Relaxed structures from a DFT study of Ni2H (P-3m1)

They can include metastable forms and reference structures, such as a clean host or a free molecule. Learned potentials proposed many of the starting structures, and made any amorphous part.

A crystal (1 H and 2 Ni atoms, net moment 0.3 μB), relaxed in rev-vdW-DF2:
3
Lattice="2.5366 0 0 -1.2683 2.1968 0 0 0 4.2053" pbc="T T T"
H 0 0 0
Ni 0 1.465 1.091
Ni 1.268 0.732 3.114
